Relaxed structures: amorphous SiO2/HfO2 with an oxide layer of 50% Ba and 50% Na

Each slab has the added oxide between SiO2 below and HfO2 above. Learned potentials melted, quenched and relaxed it. DFT then relaxed only its middle, for up to 12 steps.

A slab (Ba4Hf24Na4O102Si24), relaxed in r2SCAN:
158
Lattice="10.5 0 0 0 10.5 0 0 0 29" pbc="T T F"
O 4.819 0.511 5.293
O 5.513 8.206 5.445
O 2.461 5.691 5.457
O 10.147 10.12 5.533
O 2.208 0.648 5.621
O 3.628 3.132 5.647
O 5.112 5.533 5.634
O 7.657 6.452 5.598
O 1.726 8.403 5.56
O 7.354 10.024 5.561
O 10.402 6.494 5.827
Si 5.764 9.775 5.888
Si 3.611 1.467 5.97
Si 6.106 6.777 6.037
Si 1.202 9.896 6.04
Si 3.704 4.766 6.06
Si 1.471 6.856 6.095
Si 8.765 9.824 6.378
Si 8.962 6.721 6.569
O 8.879 8.307 6.974
O 5.441 9.821 7.495
O 8.666 0.412 7.567
O 3.866 1.414 7.57
O 6.324 6.992 7.642
O 1.096 9.805 7.644
O 8.414 3.063 7.715
O 3.632 4.993 7.68
O 1.766 6.825 7.704
O 8.94 5.704 7.848
Si 5.03 0.634 8.387
O 6.371 1.542 8.437
Si 7.987 1.631 8.364
Si 3.048 6.274 8.525
Si 8.961 4.293 8.645
O 4.09 7.516 8.723
O 1.085 1.544 8.778
O 0.04 3.918 9.006
Si 1.001 10.489 9.039
Si 5.624 7.295 9.117
O 9.109 1.68 9.677
Si 0.116 2.461 9.739
O 4.492 0.214 9.82
O 2.496 5.833 9.921
O 6.074 8.648 9.925
O 8.181 4.438 10.014
O 5.774 6.152 10.252
O 0.627 9.716 10.301
Ba 0.351 6.891 10.592
Si 5.442 9.826 10.836
Na 8.963 10.168 11.004
O 0.843 2.336 11.142
O 6.764 0.206 11.186
O 7.103 2.792 11.445
Si 7.895 4.357 11.668
O 8.606 5.946 11.885
Si 5.645 6.129 11.913
O 4.497 9.711 12.137
Si 6.911 1.453 12.243
O 9.051 8.485 12.296
O 6.479 4.834 12.44
O 4.121 5.981 12.393
O 6.495 7.398 12.518
Si 1.674 2.403 12.566
O 9.138 3.689 12.592
O 2.37 3.83 12.642
O 2.839 1.254 12.714
O 1.4 6.3 12.688
Si 8.166 7.262 12.821
O 8.377 1.129 12.988
Si 2.688 5.433 13.009
Si 4.169 0.418 13.229
O 5.59 1.313 13.223
O 0.41 2.043 13.586
Si 9.289 2.422 13.607
Na 10.301 9.773 13.788
Na 10.309 5.361 14.023
O 8.453 6.95 14.378
O 2.869 5.374 14.609
O 3.929 10.3 14.674
O 8.61 2.721 14.993
Ba 7.224 4.953 15.462
Ba 7.553 0.643 16.01
O 9.994 10.359 15.984
O 2.319 7.859 16.076
O 9.855 4.953 16.264
O 4.856 7.464 16.308
Hf 3.357 6.023 16.357
Hf 3.633 9.262 16.394
O 4.74 4.553 16.516
Ba 10.287 7.583 16.603
O 5.648 9.811 17.25
O 2.408 10.462 17.465
Hf 0.262 0.555 17.649
O 1.805 5.524 17.669
O 0.971 2.529 17.903
O 6.764 5.849 17.892
O 6.445 2.328 17.968
Hf 0.013 4.415 17.971
O 3.95 2.303 18.082
Hf 5.557 7.604 18.249
Hf 5.119 4.012 18.381
O 8.919 0.967 18.462
O 0.347 9.262 18.51
O 4.228 6.143 18.59
Hf 5.021 0.674 18.652
O 3.927 8.758 18.669
O 9.629 6.258 18.781
O 8.878 3.839 19.04
Hf 7.773 2.234 19.497
Hf 2.409 2.356 19.483
Hf 7.913 5.718 19.535
Hf 2.176 9.464 19.493
Hf 2.493 5.748 19.612
O 3.672 4.032 19.798
Na 8.971 9.333 19.841
O 3.553 0.603 19.929
O 6.751 7.524 19.89
O 1.081 0.738 19.976
O 6.451 0.684 20.025
O 6.524 4.084 20.001
O 1.168 4.182 19.974
O 1.647 7.55 20.043
O 2.465 2.351 21.661
O 7.718 2.352 21.679
O 2.461 5.85 21.66
O 7.713 5.855 21.678
O 2.467 9.364 21.662
O 7.722 9.361 21.679
O 5.192 2.353 21.871
O 10.436 2.351 21.865
O 5.188 5.855 21.865
O 10.433 5.85 21.861
O 5.193 9.356 21.87
O 10.439 9.353 21.867
Hf 1.053 0.603 22.147
Hf 1.049 4.101 22.145
Hf 1.048 7.602 22.143
Hf 6.307 0.605 22.164
Hf 6.303 4.104 22.161
Hf 6.303 7.604 22.162
Hf 3.711 5.853 23.249
Hf 3.715 9.356 23.25
Hf 8.97 2.349 23.262
Hf 3.712 2.353 23.252
Hf 8.967 5.849 23.261
Hf 8.972 9.351 23.262
O 2.422 0.608 23.622
O 7.676 0.604 23.64
O 2.418 4.104 23.618
O 7.672 4.103 23.635
O 2.419 7.605 23.612
O 7.673 7.604 23.635
O 4.862 0.603 23.684
O 10.119 0.6 23.682
O 4.858 4.106 23.679
O 10.115 4.1 23.679
O 4.858 7.604 23.68
O 10.115 7.598 23.677

A slab (Ba4Hf24Na4O102Si24), relaxed in r2SCAN:
158
Lattice="10.5 0 0 0 10.5 0 0 0 29" pbc="T T F"
O 3.032 5.545 5.321
O 3.666 2.724 5.397
O 1.016 7.548 5.355
O 10.329 9.98 5.546
O 8.821 7.913 5.622
O 6.169 8.656 5.746
O 4.324 0.111 5.782
O 1.853 0.997 5.929
O 9.912 2.078 6.042
O 6.963 6.157 5.986
Si 2.386 6.914 6.003
O 3.54 8.05 5.983
Si 10.304 8.427 6.024
Si 3.625 4.202 6.087
Si 3.38 1.358 6.249
Si 7.364 7.682 6.289
Si 4.714 9.126 6.327
Si 0.332 0.782 6.364
O 7.902 3.769 6.474
O 5.187 4.408 6.455
O 10.488 4.592 6.766
Si 6.7 4.818 6.832
Si 9.413 3.357 6.909
O 2.556 3.998 7.31
O 1.871 6.428 7.486
Si 1.29 4.928 7.722
O 10.494 8.426 7.654
O 3.558 1.579 7.856
O 7.48 7.823 7.889
O 4.841 9.188 7.928
O 0.295 0.471 7.968
O 6.757 5.049 8.443
O 9.469 2.91 8.47
Si 10.331 9.633 8.743
O 4.723 3.605 9.07
Si 4.038 2.151 9.245
O 0.972 4.52 9.228
O 8.763 9.727 9.161
Si 7.725 8.502 9.3
Si 5.02 9.835 9.437
O 5.149 0.978 9.626
Si 10.205 3.625 9.726
Si 5.837 4.606 9.704
O 6.407 9.169 9.97
O 0.661 9.266 10.068
O 4.985 5.827 10.322
O 8.229 7.332 10.282
O 2.877 2.288 10.355
O 9.296 4.78 10.402
O 3.855 9.509 10.502
O 0.179 2.371 10.616
O 6.705 4.028 10.974
Si 9.169 6.252 11.072
O 0.066 6.981 11.328
Si 1.585 2.22 11.443
Si 0.576 8.563 11.571
Si 4.571 6.087 11.879
Si 3.639 8.875 12.011
O 4.713 7.659 12.055
O 2.109 8.422 12.107
O 3.102 5.61 12.241
O 1.522 3.603 12.301
O 1.842 0.997 12.382
O 8.231 5.905 12.364
Ba 4.564 1.688 12.526
Si 7.087 4.71 12.463
O 10.103 9.266 12.592
Ba 7.545 9.188 12.817
O 5.684 5.431 12.869
O 6.956 1.114 12.957
O 4.224 9.728 13.235
Si 2.278 4.665 13.303
O 7.568 3.737 13.602
Na 10.02 3.685 13.877
O 3.484 3.824 14.048
O 1.163 5.333 14.193
Hf 7.331 1.921 14.681
Ba 0.753 0.324 14.818
O 3.775 1.03 15.004
O 9.186 1.915 15.115
O 8.492 8.608 15.17
O 6.589 0.051 15.383
Hf 4.37 9.645 15.399
Hf 3.724 2.812 15.748
O 5.883 8.221 15.749
O 2.688 8.668 15.711
O 5.828 2.812 15.89
Ba 10.375 6.851 15.912
Si 7.248 9.165 16.007
O 1.842 2.712 16.223
Na 5.809 5.923 16.193
Na 9.469 3.024 17.341
O 4.094 4.495 17.428
O 4.198 9.949 17.442
O 0.859 10.087 17.398
O 7.51 4.156 17.617
O 0.571 4.652 17.638
O 7.514 9.385 17.569
Hf 2.37 8.748 17.775
O 3.881 2.112 18.015
Hf 5.83 3.162 17.982
Hf 2.088 3.407 18.118
O 1.076 7.314 18.093
Na 5.619 8.331 18.126
O 6.048 6.354 18.494
O 9.084 6.617 18.475
O 9.132 1.269 18.587
O 3.637 7.444 18.671
O 6.209 1.462 18.863
Hf 7.72 0.038 19.196
Hf 0.343 0.364 19.151
Hf 4.301 0.454 19.202
O 1.316 2.07 19.191
Hf 7.699 5.443 19.163
Hf 4.246 5.724 19.198
Hf 0.31 5.822 19.21
O 2.447 9.896 19.58
O 5.763 4.203 19.743
O 2.364 4.767 19.656
O 9.381 4.412 19.807
O 9.382 9.536 19.813
O 5.794 9.684 19.782
O 0.598 0.38 21.374
O 4.105 0.382 21.369
O 7.608 0.377 21.378
O 0.594 5.628 21.374
O 4.103 5.627 21.37
O 7.599 5.627 21.374
O 0.598 3.103 21.563
O 4.101 3.106 21.563
O 7.599 3.099 21.563
O 0.602 8.355 21.565
O 4.106 8.357 21.554
O 7.608 8.352 21.565
Hf 2.349 4.223 21.856
Hf 5.852 4.224 21.857
Hf 9.347 4.222 21.856
Hf 2.355 9.475 21.852
Hf 5.859 9.475 21.852
Hf 9.355 9.475 21.863
Hf 4.102 6.892 22.947
Hf 0.6 1.639 22.955
Hf 4.102 1.64 22.952
Hf 7.601 1.638 22.958
Hf 0.599 6.889 22.954
Hf 7.601 6.887 22.956
O 9.355 0.35 23.335
O 2.357 0.351 23.32
O 5.853 0.351 23.321
O 2.35 5.603 23.32
O 5.852 5.601 23.326
O 9.349 5.598 23.326
O 2.35 2.792 23.383
O 5.85 2.792 23.387
O 9.349 2.79 23.383
O 2.356 8.042 23.377
O 5.85 8.043 23.378
O 9.352 8.04 23.39

A slab (Ba4Hf24Na4O102Si24), relaxed in r2SCAN:
158
Lattice="10.5 0 0 0 10.5 0 0 0 29" pbc="T T F"
O 9.397 2.346 5.246
O 0.727 4.237 5.279
O 8.346 4.826 5.253
Si 9.644 3.925 5.647
O 1.41 1.772 5.715
O 10.32 10.194 5.737
O 3.377 3.662 5.923
O 6.551 6.678 5.859
Si 10.37 1.303 6.032
Si 1.814 3.294 6.126
O 2.364 9.515 6.24
Si 7.235 5.285 6.369
O 6.019 4.172 6.514
O 4.699 8.564 6.465
Si 0.819 9.331 6.691
O 4.219 6.012 6.784
Si 4.443 4.417 6.907
Si 5.361 7.169 6.851
O 0.429 7.787 7.02
O 9.6 4.135 7.234
Si 3.451 9.07 7.369
O 9.992 1.498 7.613
O 1.483 3.366 7.724
O 7.773 5.666 7.879
O 2.749 7.837 8.206
O 0.869 9.965 8.191
O 4.112 3.984 8.432
Si 0.24 4.218 8.353
Si 1.226 7.245 8.368
O 5.928 7.349 8.379
O 4.053 10.207 8.372
O 0.948 5.666 8.464
Si 10.428 0.563 8.867
Si 7.348 6.821 8.898
O 8.342 8.107 8.866
O 6.629 10.182 9.123
Si 5.088 10.456 9.598
O 9.997 3.895 9.74
Si 7.928 9.444 9.71
O 9.196 10.421 9.689
Si 3.523 4.35 9.891
O 0.898 1.222 9.971
O 1.021 7.561 9.98
O 2.168 3.518 10.084
O 3.231 5.909 10.126
O 4.994 1.449 10.196
O 7.141 6.372 10.453
O 4.778 9.459 10.79
Si 1.61 2.289 10.948
Si 2.103 6.728 11.013
O 4.52 3.783 11.053
O 7.672 8.864 11.24
Si 9.61 3.516 11.292
O 8.371 2.55 11.376
Si 4.502 2.195 11.573
Na 6.693 4.033 11.568
Si 7.008 7.421 11.73
O 2.883 7.985 11.692
O 2.903 1.733 11.772
O 0.488 2.876 11.928
O 1.348 5.959 12.137
Si 4.281 8.676 12.112
O 9.332 4.831 12.227
O 5.503 7.548 12.259
Ba 0.006 8.549 12.579
O 5.334 2.118 12.904
O 7.949 6.852 12.89
O 4.046 9.508 13.416
Si 8.471 5.398 13.502
O 0.288 0.183 13.701
Ba 8.038 1.588 13.72
Na 2.711 0.756 13.822
Na 0.755 4.433 13.754
O 7.303 4.376 13.826
O 10.416 2.581 14.712
O 9.445 5.78 14.743
O 0.685 7.725 14.879
Si 0.191 1.05 15.098
O 8.488 8.128 15.233
Ba 5.51 3.904 15.535
Si 9.832 7.228 15.545
Ba 3.107 8.428 15.576
O 9.293 0.558 15.883
O 1.618 0.725 15.91
O 5.596 6.547 16.013
O 5.495 9.729 16.008
Hf 6.755 8.186 16.189
O 9.963 6.979 17.139
O 6.997 1.714 17.649
O 7.361 9.614 17.637
O 3.846 1.765 17.663
O 3.835 4.493 17.732
O 7.15 4.564 17.668
O 3.426 9.808 17.735
Hf 5.383 0.323 17.755
O 0.236 9.748 17.767
Hf 8.972 0.47 17.895
O 0.078 1.8 17.892
Na 1.918 5.825 17.871
O 7.154 7.126 17.932
O 3.742 7.194 17.876
Hf 1.855 0.653 17.974
O 0.114 4.655 18.183
Hf 5.298 5.913 18.191
Hf 8.832 5.66 18.296
Hf 3.875 3.085 19.218
Hf 7.079 3.103 19.258
O 5.431 9.588 19.346
Hf 10.441 3.114 19.359
Hf 3.541 8.508 19.352
Hf 7.229 8.525 19.425
Hf 0.224 8.563 19.393
O 1.946 2.253 19.603
O 5.471 4.369 19.612
O 8.937 9.637 19.593
O 8.789 1.793 19.694
O 8.707 4.286 19.749
O 1.848 9.826 19.681
O 5.405 1.809 19.764
O 8.968 7.072 19.781
O 1.795 7.219 19.761
O 5.401 7.116 19.854
O 0.126 3.031 21.46
O 3.632 3.027 21.458
O 7.132 3.029 21.459
O 0.124 8.282 21.472
O 3.631 8.279 21.47
O 7.133 8.281 21.471
O 0.133 0.503 21.658
O 3.633 0.5 21.655
O 7.134 0.501 21.658
O 0.134 5.756 21.666
O 3.634 5.754 21.661
O 7.135 5.754 21.663
Hf 1.883 1.616 21.941
Hf 5.385 1.615 21.941
Hf 8.883 1.619 21.944
Hf 1.883 6.868 21.955
Hf 5.385 6.867 21.955
Hf 8.883 6.872 21.958
Hf 0.134 4.28 23.047
Hf 3.634 4.278 23.044
Hf 7.135 4.278 23.046
Hf 0.132 9.535 23.054
Hf 3.633 9.534 23.05
Hf 7.133 9.533 23.053
O 1.882 2.986 23.412
O 5.383 2.985 23.413
O 8.882 2.986 23.419
O 1.881 8.239 23.425
O 5.382 8.238 23.427
O 8.881 8.239 23.433
O 1.885 0.181 23.472
O 5.382 0.181 23.473
O 8.884 0.182 23.475
O 1.887 5.426 23.478
O 5.384 5.425 23.477
O 8.885 5.427 23.479

A slab (Ba4Hf24Na4O102Si24), relaxed in r2SCAN:
158
Lattice="10.5 0 0 0 10.5 0 0 0 29" pbc="T T F"
O 9.19 0.723 5.193
O 6.332 1.3 5.172
O 3.861 0.31 5.335
O 1.359 10.039 5.419
O 3.289 8.157 5.599
O 3.444 5.372 5.752
Si 7.74 1.018 5.946
Si 4.929 1.329 6.026
Si 2.856 9.693 5.981
Si 10.483 0.13 6.064
O 4.402 2.863 6.106
Si 3.821 6.833 6.378
O 5.456 6.79 6.395
Si 3.469 4.04 6.701
O 7.414 4.981 6.665
O 7.447 10.14 6.728
O 1.947 3.514 6.751
O 8.003 7.577 6.761
O 0.426 1.409 6.934
O 7.867 2.301 6.933
O 9.841 3.925 6.899
O 9.927 9.384 6.937
Si 6.879 6.454 7.09
Si 0.567 2.962 7.325
Si 8.284 3.799 7.361
Si 8.409 9.022 7.366
O 5.157 0.792 7.559
O 3.045 9.826 7.612
O 3.082 6.84 7.856
O 3.98 4.497 8.206
O 5.314 8.679 8.38
Si 4.472 10.071 8.385
O 6.716 6.516 8.709
O 0.556 2.949 8.943
O 8.104 3.951 8.953
O 8.279 9.181 8.958
Si 3.446 5.77 9.091
Si 5.774 7.56 9.513
O 0.033 0.21 9.708
O 8.347 1.391 9.68
O 4.141 10.352 9.942
Si 8.915 10.397 9.927
O 4.497 6.656 9.965
Si 0.721 1.726 10.051
Si 7.864 2.899 10.129
O 2.254 5.47 10.135
O 2.298 1.485 10.151
Ba 1.702 8.409 10.429
O 6.329 2.671 10.518
O 6.404 8.243 10.79
Si 3.408 0.79 11.103
O 8.655 3.638 11.293
O 8.569 9.757 11.358
O 0.146 2.092 11.503
O 6.277 0.223 11.65
O 4.352 1.838 11.849
Si 5.961 1.792 11.842
Si 2.106 5.105 11.845
Si 7.033 9.3 11.867
O 0.525 4.641 11.993
Si 9.985 3.431 12.187
O 2.773 10.306 12.194
O 3.168 4.145 12.432
O 0.492 8.463 12.434
O 2.193 6.616 12.459
O 6.692 2.445 13.094
O 7.048 8.741 13.318
Si 1.351 7.608 13.508
O 9.378 3.183 13.646
Si 2.527 10.265 13.929
O 2.573 8.604 14.087
Ba 9.447 9.747 14.075
O 1.173 0.462 14.306
Si 7.857 2.8 14.274
Na 5.161 8.849 14.515
O 3.848 0.385 14.645
Ba 4.367 3.506 14.728
O 0.493 6.969 14.675
O 8.128 1.361 14.946
O 7.282 4.082 15.001
Ba 8.744 5.954 16.029
O 5.77 1.769 16.43
O 2.842 4.488 16.46
Na 1.81 6.521 16.498
O 5.777 9.575 16.539
Na 0.566 0.714 16.562
O 9.002 9.7 16.557
Hf 4.236 0.479 16.775
Hf 7.478 0.726 16.831
O 2.495 9.959 16.999
O 8.35 2.218 17.648
O 3.516 2.136 17.891
O 0.34 4.952 18.041
O 0.627 2.396 18.119
Hf 2.177 3.761 18.113
O 7.892 4.873 18.147
O 7.557 7.506 18.1
Na 6.131 3.436 18.238
O 0.534 7.687 18.163
O 3.951 7.837 18.33
Hf 9.152 8.933 18.443
Hf 5.896 8.808 18.471
Hf 9.377 3.603 18.698
Hf 2.097 9.052 18.72
O 7.509 10.1 18.673
O 4.778 10.466 18.748
O 0.166 10.168 18.869
O 2.478 5.304 19.418
O 5.657 5.383 19.506
Hf 7.541 6.164 19.739
Hf 0.499 6.325 19.754
Hf 0.716 1.304 19.887
Hf 4.046 1.487 19.866
Hf 4.08 6.475 19.86
O 2.396 0.045 19.983
O 2.299 2.645 20.222
O 9.348 5.165 20.161
O 9.286 7.723 20.165
O 9.543 2.426 20.282
O 5.583 2.54 20.264
O 2.184 7.684 20.306
O 5.841 7.825 20.262
O 0.546 1.304 21.934
O 4.042 1.305 21.936
O 7.544 1.304 21.935
O 0.546 6.555 21.939
O 4.043 6.554 21.94
O 7.542 6.556 21.939
O 0.543 3.826 22.127
O 4.044 3.826 22.132
O 7.544 3.826 22.13
O 0.543 9.076 22.13
O 4.046 9.079 22.129
O 7.543 9.076 22.133
Hf 2.293 2.708 22.42
Hf 5.793 2.709 22.42
Hf 9.293 2.708 22.42
Hf 2.294 7.959 22.423
Hf 5.792 7.957 22.426
Hf 9.293 7.958 22.424
Hf 0.544 0.043 23.516
Hf 4.045 0.043 23.517
Hf 7.544 0.042 23.518
Hf 0.544 5.292 23.518
Hf 4.043 5.292 23.521
Hf 7.544 5.292 23.519
O 2.292 1.332 23.892
O 5.794 1.326 23.887
O 9.293 1.328 23.889
O 2.291 4.141 23.947
O 5.794 4.137 23.949
O 9.294 4.139 23.947
O 2.293 6.583 23.895
O 5.79 6.577 23.895
O 9.294 6.579 23.893
O 2.295 9.392 23.945
O 5.793 9.386 23.954
O 9.294 9.389 23.95

A slab (Ba4Hf24Na4O102Si24), relaxed in r2SCAN:
158
Lattice="10.5 0 0 0 10.5 0 0 0 29" pbc="T T F"
O 3.067 4.83 5.277
O 4.667 7.1 5.346
O 5.625 4.54 5.397
O 2.52 8.545 5.473
O 5.421 1.825 5.658
O 1.335 2.779 5.687
O 0.708 10.421 5.73
Si 4.436 5.567 5.792
O 0.04 7.7 5.807
O 4.965 9.688 5.79
O 9.241 5.176 5.918
Si 4.02 8.399 6.082
O 3.071 0.876 6.179
O 7.597 3.036 6.157
Si 1.106 8.886 6.19
Si 1.522 1.25 6.293
Si 5.995 3.208 6.262
Si 2.011 4.146 6.319
Si 4.64 0.647 6.424
Si 10.241 6.297 6.585
O 1.077 5.396 6.773
Si 8.636 4.002 6.887
O 4.352 5.691 7.412
O 9.753 3.099 7.628
O 2.792 3.655 7.673
O 3.855 8.33 7.712
O 1.115 1.322 7.838
O 5.402 3.393 7.787
O 1.316 8.785 7.817
O 5.012 0.699 8.008
O 7.817 4.798 8.043
O 9.558 6.74 8.005
Si 4.153 4.334 8.271
Si 10.461 2.067 8.646
Si 2.661 8.774 8.734
O 9.4 0.91 9.016
Si 8.626 5.834 8.973
O 3.081 10.244 9.332
Si 4.663 0.224 9.526
O 4.146 4.635 9.825
O 9.562 4.876 9.822
O 7.529 6.472 9.94
O 0.483 2.747 10.047
O 1.687 5.049 10.147
O 2.596 7.873 10.073
O 5.478 9.426 10.143
O 7.995 9.467 10.172
Si 9.251 10.459 10.29
Si 0.339 4.329 10.532
O 4.776 1.359 10.623
O 0.025 9.482 10.568
Na 2.509 1.654 10.724
Si 3.07 4.882 11.043
Si 6.722 9.193 11.15
Si 6.977 6.233 11.471
O 9.067 0.931 11.598
O 9.915 7.054 11.703
Si 2.897 7.822 11.698
O 5.673 5.412 11.779
O 6.814 7.787 11.927
Si 10.478 8.559 11.908
O 3.089 3.599 11.964
O 3.033 6.208 11.969
O 10.495 4.453 12.124
Ba 5.674 3.02 12.36
O 8.09 5.435 12.39
O 1.475 8.313 12.447
O 6.917 10.252 12.424
O 4.085 8.472 12.491
Na 4.423 0.124 12.749
Na 1.045 2.615 12.721
Si 9.646 5.783 12.728
O 2.254 0.834 12.825
Si 8.476 0.15 12.939
O 9.492 9.309 13.012
Na 4.787 6.537 13.563
O 8.415 1.064 14.211
O 9.98 5.974 14.249
Si 2.604 1.236 14.334
O 4.216 1.778 14.409
O 1.85 2.659 14.804
Ba 1.063 7.902 15.14
O 2.237 0.079 15.42
Ba 9.68 3.078 15.461
O 5.33 4.553 15.505
Hf 3.567 3.553 15.693
O 2.461 5.276 15.801
Ba 5.834 0.419 16.444
O 3.568 1.944 17.048
O 7.984 1.666 17.188
O 0.408 1.54 17.334
O 7.724 4.227 17.328
O 7.883 9.43 17.325
Hf 5.815 5.27 17.425
O 0.326 6.735 17.381
O 0.493 9.472 17.39
O 3.779 9.558 17.38
Hf 2.201 0.328 17.526
O 0.341 4.226 17.554
O 3.888 4.313 17.637
O 7.371 6.663 17.741
Hf 9.31 0.305 17.845
Hf 2.024 5.44 17.759
O 4.712 6.869 17.797
Hf 9.171 5.603 18.022
O 5.743 1.787 18.811
Hf 7.517 2.803 18.878
Hf 3.954 8.331 18.904
Hf 7.595 8.301 18.922
Hf 0.514 2.79 19.038
Hf 4.01 2.773 18.978
O 2.276 7.035 18.954
Hf 0.53 8.159 18.971
O 2.259 1.664 19.175
O 5.844 4.312 19.302
O 9.261 1.69 19.362
O 2.144 4.217 19.444
O 9.284 7.04 19.375
O 5.793 9.132 19.407
O 2.168 9.526 19.413
O 9.206 4.245 19.49
O 9.294 9.526 19.466
O 0.5 3.064 21.101
O 3.997 3.062 21.102
O 7.497 3.063 21.1
O 0.499 8.314 21.099
O 3.997 8.313 21.1
O 7.499 8.313 21.098
O 0.5 0.341 21.294
O 3.999 0.34 21.295
O 7.498 0.34 21.293
O 0.499 5.591 21.294
O 3.999 5.589 21.297
O 7.5 5.59 21.293
Hf 2.248 4.476 21.586
Hf 5.748 4.476 21.585
Hf 9.249 4.477 21.585
Hf 2.248 9.728 21.584
Hf 5.748 9.727 21.583
Hf 9.249 9.728 21.582
Hf 0.5 1.812 22.683
Hf 3.999 1.812 22.685
Hf 7.499 1.812 22.684
Hf 0.499 7.064 22.684
Hf 4 7.063 22.685
Hf 7.5 7.063 22.681
O 2.25 0.665 23.108
O 5.749 0.667 23.108
O 9.248 0.665 23.107
O 2.246 3.107 23.061
O 5.748 3.108 23.06
O 9.248 3.106 23.057
O 2.249 5.916 23.11
O 5.75 5.918 23.107
O 9.249 5.916 23.109
O 2.247 8.358 23.058
O 5.75 8.358 23.057
O 9.247 8.357 23.055

A slab (Ba4Hf24Na4O102Si24), relaxed in r2SCAN:
158
Lattice="10.5 0 0 0 10.5 0 0 0 29" pbc="T T F"
O 4.816 9.271 5.278
O 5.303 1.534 5.405
O 2.946 6.941 5.502
O 7.318 10.379 5.49
O 1.127 8.597 5.593
O 5.71 4.229 5.706
Si 5.718 0.02 5.852
O 1.994 0.681 5.922
O 5.503 6.865 5.987
Si 4.252 7.87 5.994
O 0.053 6.23 6.069
O 7.854 5.862 6.204
Si 1.434 7.113 6.187
O 9.991 10.393 6.196
Si 5.011 2.874 6.287
O 3.381 3.003 6.253
O 0.699 2.908 6.362
Si 1.025 9.971 6.421
Si 8.499 0.38 6.502
O 8.59 2.023 6.479
Si 6.28 5.552 6.493
Si 2.096 2.129 6.678
Si 9.253 5.872 7.037
Si 9.8 2.844 7.209
O 5.594 0.103 7.475
O 3.852 8.416 7.461
O 9.397 4.352 7.575
O 5.571 2.79 7.831
O 1.685 7.072 7.807
O 8.112 10.235 7.945
O 1.512 9.627 7.951
O 6.005 5.307 8.094
O 2.183 1.842 8.283
O 9.069 6.907 8.3
Si 2.499 8.381 8.343
O 10.091 1.973 8.546
Si 6.66 10.375 8.657
Si 5.738 3.947 8.97
Si 1.016 1.843 9.422
O 5.917 9.198 9.481
O 6.913 1.117 9.677
O 4.264 4.004 9.778
O 3.133 8.392 9.814
Si 9.058 6.622 9.932
O 8.795 5.024 10.165
O 1.655 3.044 10.334
O 0.734 0.58 10.382
Si 4.665 8.687 10.38
Si 7.417 4.265 10.633
O 7.831 7.403 10.621
O 10.464 7.017 10.682
O 5.164 7.229 10.84
Si 3.246 3.247 10.889
O 3.966 1.808 11.132
Si 7.535 1.351 11.154
Na 3.283 6.138 11.331
O 7.907 2.916 11.381
O 8.838 0.498 11.492
O 4.408 9.782 11.512
Si 6.603 6.927 11.62
O 6.685 5.282 11.667
Si 10.45 0.325 11.814
Si 4.694 0.752 12.133
Si 0.49 7.667 12.146
O 6.332 0.991 12.177
O 2.999 4.112 12.187
O 0.015 9.215 12.205
O 2.02 7.558 12.52
Na 0.76 4.361 12.628
O 0.562 1.139 13.027
O 6.533 7.648 12.985
O 10.05 6.683 13.184
Na 2.329 9.916 13.443
O 4.208 0.771 13.619
O 0.11 7.14 14.607
Na 10.34 10.063 14.748
Ba 2.659 2.44 14.845
Ba 6.52 1.27 15.065
Ba 3.292 7.471 15.142
Ba 7.5 7.595 15.219
O 1.262 4.767 15.31
O 4.915 3.651 15.469
O 1.846 9.675 15.548
Si 0.024 5.743 15.623
O 8.361 9.986 15.604
O 9.011 5.201 15.696
O 5.339 9.033 15.819
O 0.375 6.266 17.141
O 6.984 3.102 17.166
O 3.398 0.629 17.325
O 3.126 3.273 17.322
Hf 5.019 4.293 17.268
O 6.696 5.725 17.333
O 10.402 0.805 17.355
O 3.393 5.801 17.385
O 10.357 8.739 17.422
O 6.742 0.377 17.527
O 10.324 3.607 17.506
O 3.236 8.504 17.477
Hf 4.929 9.736 17.544
Hf 1.613 9.805 17.548
Hf 8.745 10.021 17.507
Hf 8.422 4.408 17.632
Hf 1.642 4.52 17.785
O 8.196 8.22 18.435
Hf 6.794 1.839 18.926
Hf 3.306 1.895 18.922
O 5.096 2.996 18.866
Hf 3.348 7.136 18.936
Hf 10.362 7.322 18.865
O 5.255 8.215 18.87
Hf 10.351 2.032 18.958
Hf 6.76 6.903 18.977
O 8.514 3.037 19.174
O 1.574 8.329 19.188
O 1.614 0.565 19.345
O 1.593 3.097 19.261
O 8.664 5.777 19.251
O 5.019 0.534 19.446
O 8.634 0.532 19.385
O 5.031 5.738 19.43
O 1.546 5.811 19.38
O 3.333 1.692 21.041
O 6.829 1.689 21.043
O 10.334 1.688 21.047
O 3.335 6.942 21.049
O 6.831 6.939 21.052
O 10.33 6.938 21.052
O 3.328 4.415 21.244
O 6.829 4.414 21.243
O 10.334 4.411 21.243
O 3.329 9.667 21.247
O 6.832 9.661 21.242
O 10.33 9.662 21.238
Hf 1.579 0.278 21.528
Hf 5.082 0.276 21.529
Hf 8.58 0.277 21.529
Hf 1.581 5.527 21.536
Hf 5.08 5.529 21.537
Hf 8.583 5.528 21.534
Hf 3.33 2.939 22.629
Hf 6.829 2.941 22.627
Hf 10.331 2.942 22.63
Hf 3.33 8.192 22.633
Hf 6.832 8.19 22.634
Hf 10.331 8.194 22.631
O 1.588 1.646 23.002
O 5.082 1.646 23.001
O 8.574 1.649 22.999
O 1.587 6.899 23.005
O 5.081 6.896 23.011
O 8.582 6.898 23.007
O 1.579 4.086 23.062
O 5.076 4.086 23.057
O 8.582 4.088 23.054
O 1.576 9.339 23.056
O 5.082 9.336 23.055
O 8.582 9.34 23.055
